Relaxed structures: amorphous SiO2/HfO2 with an oxide layer of 50% Eu and 50% Gd

Each slab has the added oxide between SiO2 below and HfO2 above. Learned potentials melted, quenched and relaxed it. DFT then relaxed only its middle, for up to 12 steps.

A slab (Eu4Gd4Hf24O108Si24), relaxed in r2SCAN:
164
Lattice="10.5 0 0 0 10.5 0 0 0 29" pbc="T T F"
O 4.413 2.258 5.258
O 3.94 5.146 5.308
O 2.058 3.404 5.447
O 4.41 7.723 5.562
O 5.436 10.142 5.649
O 2.868 0.084 5.719
O 1.858 6.798 5.717
Si 3.628 3.621 5.792
O 9.622 7.086 5.766
O 7.02 7.79 5.924
Si 4.308 0.776 6.007
O 0.536 1.276 5.955
Si 3.434 6.524 6.044
O 0.703 9.109 6.136
Si 5.616 8.594 6.213
O 10.113 3.799 6.287
Si 0.883 2.815 6.376
O 7.891 5.193 6.397
Si 0.564 7.515 6.394
Si 8.194 6.815 6.518
Si 1.424 10.497 6.455
O 8.135 2.381 7.109
Si 8.693 3.921 7.061
O 3.928 3.719 7.381
O 4.317 1.161 7.598
O 3.536 6.479 7.654
O 5.439 8.671 7.83
O 1.507 2.741 7.892
O 0.491 7.145 7.99
O 1.609 0.13 8.077
O 6.822 0.281 8.126
O 8.406 7.182 8.098
Si 4.563 2.6 8.335
Si 7.302 1.797 8.393
O 6.127 2.892 8.433
O 8.848 4.271 8.621
Si 1.221 1.483 8.879
Si 9.74 7.282 9.037
Si 6.03 9.64 8.98
Si 3.65 6.012 9.207
O 2.514 4.815 9.596
O 10.418 0.802 9.674
O 5.074 5.514 9.69
O 8.03 1.954 9.828
O 4.211 2.786 9.86
O 9.891 8.637 9.902
O 6.884 8.791 10.043
O 4.848 10.344 9.958
Si 9.277 4.559 10.115
O 3.139 7.264 10.128
O 1.944 2.082 10.187
O 9.696 6.142 10.215
Si 2.822 3.431 10.347
O 0.023 3.715 10.712
Si 9.986 10.107 10.713
O 7.967 4.242 11.016
O 8.468 10.413 11.235
Si 7.792 2.536 11.344
Gd 5.633 4.655 11.646
Si 7.331 9.286 11.56
Si 4.575 10.309 11.582
Si 3.193 7.38 11.741
O 6.325 2.494 11.895
O 3.216 3.63 11.924
O 3.666 8.986 12.013
O 0.364 9.775 12.018
O 6.035 10.039 12.234
O 3.544 0.937 12.285
Si 10.437 3.273 12.326
O 9.078 2.343 12.361
Eu 9.996 7.167 12.446
O 1.72 7.426 12.404
O 7.968 8.088 12.375
O 4.185 6.365 12.491
O 1.208 2.365 12.837
Si 2.879 2.363 12.945
O 10.174 4.699 13.049
O 6.601 5.317 13.461
Gd 2.017 9.546 13.534
O 3.397 2.664 14.386
O 9.411 7.118 14.556
Eu 8.51 4.885 14.693
Gd 5.004 6.165 14.698
O 2.382 7.906 15.087
O 3.001 0 15.232
O 5.338 8.229 15.334
O 7.276 10.383 15.389
O 7.654 3.149 15.733
Eu 7.729 8.269 15.72
O 6.897 5.867 16.093
Gd 0.5 7.311 16.202
O 4.367 4.644 16.3
Hf 3.726 8.921 16.32
O 10.169 5.085 16.367
O 9.855 9.256 16.401
Hf 7.322 1.395 16.492
Eu 3.503 1.884 16.475
O 5.686 2.334 17.229
Hf 6.306 4.31 17.214
O 4.593 10.447 17.431
O 1.519 1.204 17.642
O 4.082 7.267 17.567
O 1.826 8.955 17.643
O 8.881 1.073 17.732
O 8.852 7.031 17.696
Hf 0.143 10.255 17.892
Hf 3.369 5.307 17.954
O 1.489 6.259 18.024
O 2.779 3.445 18.266
Hf 9.792 5.118 18.276
O 8.036 3.915 18.44
O 5.286 5.22 18.662
O 6.57 8.823 18.998
O 10.493 3.448 19.165
Hf 1.914 7.841 19.346
O 10.406 8.861 19.341
Hf 5.071 10.463 19.326
Hf 1.684 2.225 19.367
Hf 8.711 2.209 19.416
Hf 5.242 7.242 19.374
Hf 8.552 7.824 19.473
O 3.823 8.855 19.637
O 10.426 1.024 19.837
O 6.945 1.058 19.812
O 3.418 1.075 19.857
O 3.321 6.313 19.883
O 10.128 6.332 19.894
O 7.075 6.488 19.943
O 1.672 2.316 21.51
O 5.174 2.314 21.508
O 8.674 2.314 21.508
O 1.672 7.567 21.517
O 5.172 7.565 21.512
O 8.678 7.564 21.515
O 1.675 5.041 21.71
O 5.174 5.04 21.708
O 8.677 5.039 21.708
O 1.675 10.289 21.707
O 5.175 10.288 21.705
O 8.679 10.287 21.707
Hf 3.425 0.904 21.993
Hf 6.928 0.902 21.992
Hf 10.426 0.904 21.994
Hf 3.424 6.155 22
Hf 6.926 6.153 21.999
Hf 10.425 6.155 22.002
Hf 1.674 3.567 23.096
Hf 5.174 3.565 23.093
Hf 8.675 3.565 23.094
Hf 1.675 8.82 23.1
Hf 5.176 8.818 23.096
Hf 8.677 8.817 23.098
O 3.427 2.273 23.463
O 6.925 2.273 23.462
O 10.422 2.272 23.466
O 3.424 4.713 23.523
O 6.925 4.713 23.521
O 10.425 4.712 23.524
O 3.43 7.524 23.472
O 6.923 7.525 23.467
O 10.423 7.522 23.476
O 3.424 9.966 23.52
O 6.927 9.965 23.519
O 10.427 9.964 23.523

A slab (Eu4Gd4Hf24O108Si24), relaxed in r2SCAN:
164
Lattice="10.5 0 0 0 10.5 0 0 0 29" pbc="T T F"
O 0.461 9.756 5.086
O 0.655 1.933 5.191
O 9.621 7.134 5.281
O 3.019 0.403 5.518
O 9.746 4.379 5.585
Si 1.363 0.512 5.695
Si 9.87 8.713 5.779
O 8.379 9.39 5.769
Si 10.28 2.947 6.176
Si 9.252 5.818 6.229
O 5.738 10.232 6.198
O 7.651 5.815 6.634
O 3.642 8.702 6.636
Si 4.124 10.233 6.576
O 8.962 2.128 6.714
O 4.944 6.432 6.712
Si 7.14 9.61 6.826
O 2.16 6.698 7.175
O 0.056 8.493 7.232
O 1.25 0.537 7.311
Si 3.674 7.267 7.347
Si 6.43 6.566 7.427
O 0.745 3.134 7.491
O 6.796 8.162 7.49
O 10.139 5.967 7.585
Si 0.728 7.141 7.827
O 7.773 0.113 7.94
O 4.055 0.388 8.069
Si 8.644 1.46 8.166
Si 0.999 1.764 8.348
O 7.592 2.465 8.903
O 6.143 5.999 8.948
O 3.961 7.389 8.942
O 10.043 1.388 9.051
Si 3.776 1.24 9.394
O 2.235 1.864 9.385
O 4.855 2.443 9.439
O 0.889 7.46 9.396
Si 4.837 6.295 9.881
Si 6.398 2.602 9.995
O 3.798 5.167 10.308
O 3.831 0.234 10.659
O 6.518 4.006 10.772
O 6.457 1.276 10.916
Si 0.756 8.002 10.892
O 5.6 6.802 11.232
O 9.842 8.72 11.242
O 1.923 9.065 11.227
O 0.563 4.244 11.603
O 6.558 9.196 11.635
O 8.7 5.593 11.688
Si 3.254 9.752 11.811
O 0.798 6.706 11.873
Si 6.885 0.229 12.006
O 8.506 3.022 12.003
Si 7.609 4.332 11.979
Gd 2.69 4.675 12.064
O 8.487 0.291 12.193
Si 10.221 5.476 12.248
Gd 10.404 2.181 12.312
Si 5.684 7.982 12.301
O 4.149 8.525 12.326
Si 9.594 9.64 12.557
O 0.375 0.044 12.908
O 3.317 0.184 13.164
O 2.172 2.777 13.311
O 6.779 4.661 13.308
O 6.087 0.531 13.417
O 3.144 5.793 13.824
O 6.194 7.675 13.796
O 10.294 5.468 13.868
O 9.122 8.927 13.936
Si 4.601 0.533 14.12
O 10.008 2.305 14.377
O 4.243 1.973 14.773
Si 2.669 2.456 14.824
Eu 6.669 5.781 15.091
Gd 10.431 0.288 15.194
Gd 10.166 7.296 15.277
O 1.17 8.901 15.303
O 4.788 9.935 15.287
Si 3.028 5.47 15.387
Eu 7.074 9.344 15.405
O 2.615 3.898 15.612
Eu 10.383 3.914 15.712
O 1.79 1.468 15.792
Eu 3.135 8.512 15.899
O 8.382 0.508 15.983
O 4.435 6.107 16.008
O 8.073 7.51 16
O 8.642 5.162 16.07
O 1.722 6.237 16.052
O 6.516 4.94 17.622
O 3.22 10.145 17.645
O 10.356 10.274 17.646
O 10.185 2.298 17.651
O 10.248 7.438 17.722
O 6.554 10.082 17.652
O 6.657 2.112 17.841
O 10.401 4.935 17.828
Hf 8.418 0.911 17.94
O 3.295 2.15 17.943
Hf 8.358 6.165 17.867
O 6.53 7.373 17.93
O 3.183 7.525 17.91
O 3.151 4.99 17.975
Hf 1.536 0.962 18.068
Hf 4.965 0.904 18.192
Hf 4.897 6.096 18.218
Hf 1.47 6.121 18.276
Hf 10.202 8.834 19.234
Hf 6.71 3.557 19.269
Hf 10.175 3.558 19.327
O 8.41 4.705 19.339
Hf 6.7 8.78 19.317
O 8.454 9.942 19.342
Hf 3.197 3.562 19.389
Hf 3.198 8.877 19.396
O 1.477 9.99 19.513
O 4.984 4.656 19.636
O 4.938 9.976 19.6
O 1.398 2.163 19.715
O 8.481 2.195 19.725
O 1.436 4.679 19.734
O 8.468 7.458 19.692
O 4.99 2.149 19.806
O 4.881 7.434 19.823
O 1.414 7.476 19.796
O 3.191 3.333 21.435
O 6.692 3.334 21.435
O 10.194 3.331 21.438
O 3.194 8.583 21.433
O 6.696 8.584 21.432
O 10.196 8.584 21.431
O 3.193 0.806 21.628
O 6.695 0.808 21.629
O 10.193 0.804 21.631
O 3.194 6.056 21.63
O 6.691 6.056 21.63
O 10.19 6.056 21.632
Hf 1.443 1.92 21.919
Hf 4.944 1.92 21.917
Hf 8.445 1.921 21.921
Hf 1.442 7.17 21.915
Hf 4.943 7.171 21.916
Hf 8.441 7.17 21.918
Hf 3.192 4.583 23.02
Hf 6.69 4.583 23.02
Hf 10.192 4.584 23.021
Hf 3.193 9.834 23.017
Hf 6.694 9.834 23.017
Hf 10.193 9.831 23.019
O 1.444 0.479 23.445
O 4.942 0.48 23.442
O 8.442 0.48 23.447
O 1.443 3.288 23.392
O 4.942 3.287 23.39
O 8.444 3.289 23.392
O 1.442 5.729 23.443
O 4.942 5.73 23.444
O 8.439 5.729 23.446
O 1.442 8.538 23.386
O 4.945 8.54 23.387
O 8.443 8.539 23.389

A slab (Eu4Gd4Hf24O108Si24), relaxed in r2SCAN:
164
Lattice="10.5 0 0 0 10.5 0 0 0 29" pbc="T T F"
O 3.448 8.718 5.028
O 0.634 7.739 5.183
O 6.03 9.548 5.158
O 8.596 8.468 5.516
O 4.009 0.845 5.624
Si 4.506 9.771 5.739
O 7.993 0.663 5.789
Si 2.166 7.961 5.754
O 9.42 3.087 5.908
Si 7.485 9.611 5.931
O 9.349 5.873 5.999
O 2.666 6.396 5.98
O 3.148 3.468 6.092
Si 9.773 7.464 6.072
O 10.472 0.589 6.174
Si 9.185 1.55 6.467
Si 3.411 1.947 6.687
Si 9.834 4.478 6.713
Si 2.521 4.906 6.688
O 0.948 4.583 6.862
O 1.863 9.152 6.868
Si 1.078 0.036 7.229
O 2.069 1.305 7.345
O 4.611 9.432 7.337
O 7.209 9.273 7.493
O 10.144 7.732 7.649
O 4.399 2.02 7.984
O 3.348 5.159 8.045
O 8.902 1.745 8.068
O 9.188 4.302 8.202
Si 5.838 8.989 8.291
O 0.243 10.16 8.569
O 5.655 7.423 8.68
Si 10.444 8.586 9.026
Si 9.121 2.976 9.121
Si 4.282 2.234 9.575
Si 3.451 4.896 9.618
O 5.964 9.832 9.659
O 5.661 2.964 9.893
O 1.31 8.098 9.855
O 9.132 8.364 9.949
O 10.414 2.622 10.002
O 3.149 3.342 9.957
O 4.893 5.424 10.153
Si 5.4 6.961 10.204
O 8.034 3.326 10.259
O 2.335 5.745 10.431
O 4.202 0.952 10.554
O 4.005 7.764 10.722
Si 2.377 7.347 10.817
Si 5.539 0.11 11.02
O 6.779 7.216 10.999
Si 6.739 2.838 11.06
Si 8.398 7.605 11.242
O 6.794 1.206 11.379
O 9.203 6.212 11.479
Si 0.089 2.537 11.623
O 0.765 1.075 11.82
O 0.831 3.884 12.088
O 5.441 9.724 12.302
O 6.359 3.672 12.384
O 2.138 7.281 12.412
O 8.508 8.65 12.448
O 9.222 2.661 12.559
Gd 8.429 0.225 13.009
Hf 9.441 4.953 12.958
Gd 2.361 5.05 13.045
O 2.408 9.768 13.146
Si 1.329 0.433 13.232
O 4.619 5.641 13.236
Eu 4.267 8.235 13.411
O 4.064 3.101 13.569
Si 5.334 4.214 13.575
O 10.477 10.287 13.916
O 1.839 1.733 14.032
O 8.022 5.598 13.976
O 0.437 5.817 13.997
Eu 0.871 8.188 14.344
O 7.001 0.285 14.568
Si 2.973 2.611 14.759
O 6.028 4.078 15.024
O 2.276 4.035 15.065
O 2.948 8.038 15.188
O 5.588 8.043 15.345
O 3.562 1.773 15.978
Gd 6.85 2.144 15.995
Eu 7.236 5.963 15.993
Hf 6.902 9.511 16.214
O 0.308 7.456 16.319
O 8.243 8.05 16.317
Gd 0.894 5.295 16.359
O 9.115 4.734 16.494
O 8.341 0.528 16.74
Hf 4.097 7.805 16.851
O 2.973 6.107 17.002
O 5.752 0.603 17.067
Hf 3.932 1.025 17.811
O 7.296 3.241 17.817
O 5.316 6.021 17.838
O 5.829 8.738 17.793
O 3.288 9.435 17.83
Hf 9.568 7.799 17.867
O 0.039 9.592 18.034
O 4.631 2.903 18.244
O 1.925 3.74 18.155
O 9.901 2.539 18.382
Hf 3.608 4.816 18.415
O 0.049 5.941 18.369
O 7.998 6.346 18.412
Hf 9.128 0.521 18.539
Hf 8.937 4.38 18.474
O 8.203 9.167 18.968
O 2.352 1.194 19.077
Hf 1.016 2.582 19.545
Hf 6.275 2.72 19.517
Eu 1.65 9.594 19.495
Hf 6.329 9.657 19.543
O 7.484 1.05 19.583
O 2.434 5.962 19.599
Hf 6.37 6.091 19.59
O 5.01 0.76 19.872
Si 0.85 6.054 19.896
O 7.548 4.346 19.984
O 0.183 7.618 20.045
O 0.002 0.811 20.133
O 4.99 4.548 20.073
O 0.065 4.495 20.16
O 5.464 7.856 20.159
O 1.087 2.62 21.73
O 6.337 2.61 21.731
O 1.09 6.108 21.725
O 6.339 6.112 21.728
O 1.089 9.611 21.729
O 6.34 9.606 21.73
O 3.812 2.61 21.924
O 9.06 2.615 21.921
O 3.814 6.109 21.921
O 9.063 6.112 21.918
O 3.813 9.609 21.921
O 9.065 9.615 21.923
Hf 4.928 0.859 22.214
Hf 10.178 0.865 22.214
Hf 4.929 4.361 22.213
Hf 10.18 4.363 22.211
Hf 4.932 7.859 22.214
Hf 10.181 7.861 22.209
Hf 2.344 2.611 23.312
Hf 7.594 2.612 23.314
Hf 2.345 6.109 23.309
Hf 7.597 6.11 23.311
Hf 2.345 9.608 23.311
Hf 7.595 9.61 23.312
O 1.051 0.867 23.683
O 3.491 0.858 23.736
O 6.301 0.86 23.684
O 8.742 0.863 23.739
O 1.052 4.367 23.687
O 3.494 4.36 23.737
O 6.303 4.364 23.684
O 8.744 4.362 23.737
O 1.053 7.861 23.681
O 3.493 7.859 23.738
O 6.304 7.861 23.687
O 8.745 7.86 23.733

A slab (Eu4Gd4Hf24O108Si24), relaxed in r2SCAN:
164
Lattice="10.5 0 0 0 10.5 0 0 0 29" pbc="T T F"
O 6.463 9.793 5.137
O 0.962 0.732 5.19
O 8.982 10.395 5.198
O 3.79 0.089 5.418
O 9.45 2.54 5.439
O 8.366 7.775 5.375
O 7.145 3.904 5.518
O 9.337 5.275 5.748
Si 7.912 9.303 5.716
Si 9.97 1.032 5.798
O 4.889 5.607 5.821
O 4.597 8.189 5.865
Si 5.062 9.721 5.975
Si 2.286 0.317 6.054
O 4.737 3.018 6.061
Si 8.681 3.822 6.086
Si 5.747 4.28 6.253
Si 9.066 6.73 6.43
Si 4.341 6.861 6.726
O 0.046 7.358 6.76
O 1.889 9.407 6.766
O 2.49 1.681 6.928
O 2.732 6.909 7.071
Si 3.699 2.698 7.251
Si 1.471 7.931 7.323
O 7.829 9.237 7.35
O 9.979 0.842 7.414
O 5.452 10.163 7.514
O 8.748 3.639 7.705
O 8.011 6.479 7.689
O 3.157 4.156 7.791
O 6.177 4.528 7.803
O 5.326 6.929 8.036
O 0.675 4.201 8.43
Si 6.609 5.971 8.41
Si 6.807 9.943 8.404
O 4.516 2.015 8.47
O 7.75 0.688 8.918
Si 9.394 0.744 8.927
O 1.144 8.03 8.894
Si 9.728 3.678 8.98
Si 2.127 4.015 9.06
O 9.773 2.174 9.621
O 2.322 2.505 9.672
O 6.271 9.203 9.718
O 9.992 9.95 9.737
Si 3.763 1.743 9.907
O 7.046 6.087 9.961
O 3.98 0.171 10.057
O 9.279 4.752 10.077
Si 0.187 8.495 10.11
O 2.301 5.101 10.263
O 9.495 7.396 10.453
Si 8.535 6.06 10.691
Si 5.156 9.768 10.787
O 4.21 8.516 11.164
O 1.3 8.626 11.291
O 4.146 2.298 11.402
O 5.994 0.076 11.896
Si 2.284 5.381 11.851
Si 2.789 8.395 11.961
O 8.204 5.726 12.232
O 2.929 6.777 12.284
O 3.25 4.302 12.612
O 0.856 5.33 12.635
Si 3.237 2.611 12.735
O 9.221 2.837 12.748
O 1.721 2.071 12.824
Gd 7.398 1.254 13.015
O 2.866 9.253 13.291
O 6.618 3.243 13.721
Hf 8.295 4.368 13.699
O 9.713 0.355 13.833
Hf 0.131 2.162 14.04
O 3.999 2.452 14.136
Gd 4.957 4.806 14.191
Si 0.818 5.398 14.282
O 8.855 8.311 14.556
O 9.738 5.567 14.67
O 7.455 0.041 14.889
O 1.26 3.953 14.885
Si 8.991 9.882 14.929
O 7.148 5.445 15.129
O 1.603 6.544 15.098
O 4.681 6.791 15.078
O 8.939 2.964 15.235
Eu 2.995 8.399 15.24
Hf 8.505 6.846 15.812
O 2.3 10.313 16.007
O 0.635 1.795 16.055
Eu 3.051 2.322 16.214
O 4.66 4.176 16.219
O 9.641 9.941 16.413
Gd 6.538 3.12 16.577
O 4.717 8.871 16.836
Hf 5.25 6.962 16.928
O 7.114 7.801 16.867
Eu 6.521 10.053 16.903
O 4.942 1.361 17.131
Hf 9.6 2.69 17.153
Hf 0.915 0.033 17.336
Eu 1.35 5.653 17.308
O 9.823 6.984 17.318
O 7.906 1.495 17.487
O 8.228 4.264 17.503
O 3.212 6.992 17.601
O 0.277 3.91 18.126
O 2.813 4.015 18.061
O 2.45 1.193 18.277
O 5.941 5.708 18.488
O 10.27 1.28 18.578
O 1.085 8.968 18.586
O 6.055 3.261 18.948
O 6.325 0.166 19.108
Hf 4.407 0.891 19.08
Hf 4.39 4.477 19.137
Hf 9.907 7.733 19.172
Hf 7.605 4.586 19.338
Hf 8.196 0.892 19.421
O 1.045 6.623 19.391
Hf 2.674 7.863 19.381
Gd 1.403 2.707 19.547
O 3.683 9.633 19.822
O 9.02 9.571 19.798
O 8.682 2.826 19.912
O 8.787 6.188 19.866
O 3.769 2.63 19.971
O 3.725 6.179 19.986
O 2.308 0.933 21.535
O 7.561 0.939 21.521
O 2.308 4.422 21.542
O 7.561 4.434 21.521
O 2.311 7.92 21.535
O 7.563 7.932 21.519
O 4.831 0.934 21.719
O 10.085 0.934 21.731
O 4.833 4.432 21.725
O 10.086 4.433 21.734
O 4.834 7.931 21.715
O 10.089 7.935 21.726
Hf 3.713 2.682 22.021
Hf 8.97 2.685 22.013
Hf 3.716 6.18 22.02
Hf 8.971 6.185 22.009
Hf 3.718 9.681 22.012
Hf 8.973 9.684 22.01
Hf 1.053 0.93 23.122
Hf 6.301 0.935 23.104
Hf 1.051 4.429 23.126
Hf 6.305 4.435 23.106
Hf 1.053 7.93 23.12
Hf 6.304 7.934 23.101
O 2.344 2.675 23.499
O 5.153 2.684 23.541
O 7.592 2.688 23.478
O 2.343 6.179 23.494
O 5.153 6.188 23.541
O 7.593 6.188 23.473
O 10.401 6.185 23.546
O 2.345 9.676 23.483
O 5.153 9.684 23.534
O 7.592 9.685 23.471
O 10.402 9.682 23.548
O 10.401 2.682 23.55

A slab (Eu4Gd4Hf24O108Si24), relaxed in r2SCAN:
164
Lattice="10.5 0 0 0 10.5 0 0 0 29" pbc="T T F"
O 3.967 4.629 5.209
O 3.258 1.998 5.444
O 1.226 3.705 5.5
O 4.621 7.228 5.542
Si 2.859 3.557 5.804
O 6.643 5.344 5.872
Si 5.016 5.669 5.956
O 6.356 9.007 6.207
O 9.648 1.973 6.273
O 9.304 4.615 6.252
O 8.404 7.239 6.31
O 3.869 9.921 6.261
O 8.76 9.915 6.434
Si 10.417 3.417 6.483
Si 4.815 8.59 6.476
Si 8.084 5.656 6.637
Si 3.644 0.997 6.691
Si 7.81 8.662 6.839
Si 8.967 0.831 7.221
O 5.014 1.647 7.28
O 2.965 3.715 7.416
O 4.716 5.544 7.534
O 2.458 1.23 7.833
O 7.546 1.38 7.78
O 0.539 3.223 8.002
O 4.599 8.04 8.005
O 2.336 6.853 8.19
O 8.011 5.58 8.265
Si 6.07 1.26 8.427
Si 2.073 2.758 8.368
Si 3.93 6.607 8.432
O 9.85 0.458 8.516
O 7.625 8.585 8.472
O 5.637 10.237 8.795
O 10.43 6.488 8.989
O 0.984 8.976 9.081
Si 1.25 7.367 9.334
Si 9.046 5.777 9.534
O 5.979 2.379 9.589
Si 6.66 9.215 9.576
Si 0.181 10.228 9.704
O 2.719 3.12 9.783
O 9.326 4.222 10.023
O 4.14 6.533 10.036
O 1.107 0.899 10.384
O 6.066 8.046 10.505
O 7.499 10.198 10.543
O 1.633 7.01 10.846
O 4.003 9.37 10.846
O 8.476 6.436 10.928
Si 4.535 7.801 10.976
O 9.872 9.644 11.014
Si 5.984 2.575 11.182
Si 3.154 2.788 11.279
Si 8.991 3.511 11.429
O 3.3 1.214 11.624
O 9.752 2.093 11.56
O 4.621 3.427 11.598
O 7.367 3.245 11.713
Si 4.455 0.105 11.799
O 5.799 1.071 11.784
Si 0.787 1.623 11.825
Si 8.453 9.783 11.791
O 1.716 3.059 12.047
Eu 0.936 5.74 12.485
O 4.204 7.394 12.487
O 7.844 8.436 12.476
Si 8.425 6.894 12.57
O 9.522 4.381 12.666
O 8.392 0.294 13.055
O 1.025 0.704 13.12
O 9.928 7.078 13.108
O 4.576 10.089 13.296
O 7.515 6.061 13.651
Si 3.577 7.298 13.966
O 2.269 6.298 14.119
Eu 6.513 0.1 14.447
Gd 8.138 3.816 14.433
Gd 2.855 0.245 14.537
Eu 9.891 0.476 14.751
O 6.323 2.438 14.808
O 4.559 6.37 14.845
O 3.094 8.516 14.93
O 3.064 2.396 15.128
O 9.901 2.587 15.085
O 5.996 8.741 15.458
Eu 6.479 6.604 15.8
O 4.7 0.475 16.029
O 1.212 0.144 16.078
Hf 4.781 2.535 16.106
O 8.265 10.348 16.085
O 7.864 4.824 16.32
Hf 2.941 6.19 16.325
Gd 1.191 2.891 16.503
O 1.524 4.911 16.486
O 4.419 4.556 16.594
Hf 5.1 9.267 17.179
O 4.411 7.327 17.403
O 1.834 7.472 17.576
O 6.996 7.968 17.713
Hf 1.38 9.503 17.704
O 10.034 8.757 17.801
O 3.43 2.486 17.912
O 6.315 2.768 17.871
O 9.834 3.133 17.922
Hf 8.232 9.636 17.955
Hf 7.99 4.121 18.188
O 3.327 9.645 18.222
O 6.368 10.434 18.171
Hf 4.465 4.295 18.601
O 6.181 5.303 18.746
O 1.12 0.652 18.881
O 3.116 5.617 19.03
O 8.588 5.794 19.081
O 8.583 0.656 19.211
Gd 10.309 7.1 19.284
Hf 3.283 7.573 19.268
Hf 6.452 1.493 19.524
Hf 10.129 1.989 19.528
Hf 6.88 7.031 19.516
Hf 3.041 1.406 19.567
O 4.771 0.587 19.946
O 5.112 8.074 19.923
O 8.42 8.339 19.922
O 1.542 8.423 19.944
O 1.474 2.877 20.007
O 8.291 3.064 19.983
O 4.929 3.056 20.062
O 3.204 1.869 21.612
O 6.7 1.871 21.61
O 10.199 1.869 21.607
O 3.203 7.119 21.61
O 6.697 7.12 21.612
O 10.201 7.118 21.607
O 3.204 4.396 21.803
O 6.698 4.397 21.804
O 10.203 4.394 21.802
O 3.204 9.646 21.803
O 6.699 9.648 21.802
O 10.201 9.646 21.802
Hf 1.454 3.28 22.09
Hf 4.951 3.279 22.094
Hf 8.45 3.28 22.092
Hf 1.452 8.531 22.089
Hf 4.952 8.529 22.093
Hf 8.45 8.531 22.091
Hf 3.204 0.615 23.194
Hf 6.702 0.617 23.194
Hf 10.202 0.619 23.192
Hf 3.203 5.866 23.194
Hf 6.7 5.865 23.196
Hf 10.203 5.866 23.191
O 1.448 1.911 23.564
O 4.955 1.91 23.57
O 8.454 1.91 23.567
O 1.455 4.718 23.617
O 4.95 4.715 23.625
O 8.451 4.716 23.618
O 1.449 7.16 23.561
O 4.951 7.159 23.568
O 8.453 7.157 23.561
O 1.454 9.97 23.615
O 4.952 9.967 23.621
O 8.451 9.968 23.617

A slab (Eu4Gd4Hf24O108Si24), relaxed in r2SCAN:
164
Lattice="10.5 0 0 0 10.5 0 0 0 30" pbc="T T F"
O 2.502 4.258 5.393
O 5.231 5.897 5.615
O 10.445 3.09 5.811
Si 3.899 4.96 6.042
O 7.493 2.953 6.237
O 7.966 6.501 6.272
Si 1.437 3.488 6.406
O 4.702 3.563 6.37
Si 9.06 3.06 6.752
Si 6.396 6.218 6.759
O 0.376 6.528 6.785
O 3.147 6.063 7.015
O 2.119 2.193 7.07
Si 6.14 3.351 7.119
Si 9.309 6.097 7.154
O 9.16 4.525 7.396
O 5.918 7.503 7.615
O 6.425 4.864 7.696
Si 1.668 5.991 7.705
O 9.197 1.808 7.785
O 1.319 4.409 7.766
O 5.834 2.175 8.189
O 3.481 0.656 8.435
O 5.696 10.062 8.353
Si 2.323 1.757 8.622
O 9.209 6.753 8.603
Si 6.169 8.598 8.774
Si 5.029 0.92 8.853
O 7.749 8.847 8.966
O 0.892 1.212 9.144
O 1.892 6.64 9.185
Si 9.854 1.72 9.267
Si 9.011 8.003 9.566
O 0.04 8.652 9.581
O 2.88 2.714 9.791
O 10.027 3.27 9.782
O 5.412 7.984 10.046
Si 1.432 7.941 10.122
O 2.874 8.693 10.225
O 5.003 1.375 10.445
O 9.176 0.911 10.5
O 8.608 7.456 11.035
Si 4.105 7.871 10.99
Si 3.8 2.295 11.102
Si 0.08 3.875 11.175
O 1.551 4.534 11.226
O 3.584 6.323 11.258
O 9.565 5.028 11.604
O 4.107 3.805 11.689
O 1.057 7.81 11.737
Si 2.977 4.964 11.874
Si 9.831 1.095 11.994
Si 8.439 6.131 11.962
O 6.99 5.457 12.133
O 0.036 2.559 12.19
O 3.104 1.521 12.313
O 0.418 10.425 12.264
O 4.478 8.462 12.405
Si 0.893 8.972 12.865
O 8.651 1.054 13.091
O 2.572 5.112 13.486
O 8.754 6.556 13.518
O 7.184 9.349 13.667
O 2.154 9.254 13.85
O 10.35 8.544 14.014
Si 7.75 0.28 14.166
Eu 2.661 0.871 14.313
Gd 7.01 5.123 14.307
Eu 4.997 8.102 14.378
O 6.616 1.327 14.682
Hf 8.467 8.115 14.734
O 4.844 5.234 14.921
Si 3.244 5.52 14.919
O 4.605 10.123 15.045
O 3.008 7.088 15.253
O 6.828 7.131 15.262
O 8.582 10.293 15.494
O 4.247 2.032 15.597
O 8.929 4.719 15.595
Si 5.377 0.878 15.653
O 1.317 2.024 15.896
Gd 1.287 8.358 15.889
Gd 0.422 3.98 16.161
O 2.655 4.619 16.169
O 6.685 3.838 16.34
O 9.593 7.872 16.367
O 2.265 10.167 16.649
Si 8.155 4.093 16.909
Eu 4.611 3.702 16.953
O 5.938 0.652 17.178
O 9.062 2.793 17.236
O 0.779 6.136 17.346
Eu 8.378 0.618 17.559
Hf 1.754 1.219 17.663
O 8.227 5.308 18.03
O 0.035 0.248 18.124
Hf 9.347 7.057 18.114
O 7.909 8.5 18.344
O 1.03 3.401 18.353
O 3.699 1.799 18.52
Hf 1.894 5.251 18.759
O 3.768 4.471 18.894
O 3.94 9.198 18.885
Hf 5.071 0.303 19.056
O 6.928 3.08 19.061
O 0.159 8.296 19.101
O 7.114 0.203 19.508
O 0.189 5.396 19.851
O 1.437 1.425 20.03
O 5.776 7.054 20.029
Gd 7.147 5.198 20.061
O 2.385 6.754 20.084
Hf 0.198 10.333 20.098
O 9.339 1.499 20.206
Hf 7.341 8.583 20.232
Hf 0.165 3.132 20.298
O 8.68 6.94 20.294
Hf 3.845 3.038 20.378
Hf 4.029 7.966 20.385
O 5.233 1.552 20.63
Hf 7.346 2.02 20.578
Hf 0.426 7.238 20.705
O 2.016 3.922 20.908
O 5.442 9.396 20.949
O 8.797 3.868 20.974
O 5.374 4.157 21.022
O 1.689 9.175 20.988
O 9.054 9.44 21.002
O 0.181 2.805 22.566
O 3.679 2.805 22.566
O 7.181 2.807 22.565
O 0.182 8.055 22.568
O 3.68 8.055 22.569
O 7.184 8.056 22.568
O 0.185 0.081 22.762
O 3.685 0.081 22.762
O 7.185 0.082 22.759
O 0.187 5.332 22.762
O 3.686 5.331 22.762
O 7.186 5.334 22.76
Hf 5.436 4.218 23.049
Hf 8.936 4.219 23.05
Hf 1.935 4.217 23.052
Hf 1.934 9.467 23.053
Hf 5.435 9.469 23.051
Hf 8.935 9.468 23.052
Hf 0.185 1.554 24.15
Hf 7.186 1.554 24.148
Hf 3.686 1.554 24.15
Hf 0.187 6.803 24.152
Hf 3.687 6.802 24.152
Hf 7.187 6.803 24.151
O 1.932 2.847 24.525
O 5.433 2.848 24.521
O 8.932 2.848 24.521
O 1.932 8.097 24.527
O 5.433 8.098 24.523
O 8.935 8.098 24.525
O 1.936 0.405 24.576
O 5.437 0.406 24.575
O 8.935 0.406 24.575
O 1.938 5.655 24.577
O 5.438 5.656 24.576
O 8.937 5.656 24.575
